Relaxed crystal structures

Li2CuAlAs2 (P-4m2), relaxed in r2SCAN:
{"group": "P-4m2", "cell": {"a": 4.109, "c": 5.875}, "sites": [["Al", "1a", 0, 0, 0], ["Li", "1b", 0.5, 0.5, 0], ["Cu", "1c", 0.5, 0.5, 0.5], ["Li", "1d", 0, 0, 0.5], ["As", "2g", 0, 0.5, 0.2501]]}

Li2Be2SbAs (P3m1), relaxed in r2SCAN:
{"group": "P3m1", "cell": {"a": 4.016, "c": 6.509}, "sites": [["Be", "1b", "1/3", "2/3", 0], ["As", "1b", "1/3", "2/3", 0.3682], ["Be", "1c", "2/3", "1/3", 0.4708], ["Sb", "1c", "2/3", "1/3", 0.8728], ["Li", "1a", 0, 0, 0.1601], ["Li", "1a", 0, 0, 0.6347]]}

Li2Be2SbAs (P-4m2), relaxed in r2SCAN:
{"group": "P-4m2", "cell": {"a": 4.017, "c": 5.669}, "sites": [["As", "1a", 0, 0, 0], ["Li", "1b", 0.5, 0.5, 0], ["Sb", "1c", 0.5, 0.5, 0.5], ["Li", "1d", 0, 0, 0.5], ["Be", "2g", 0, 0.5, 0.235]]}
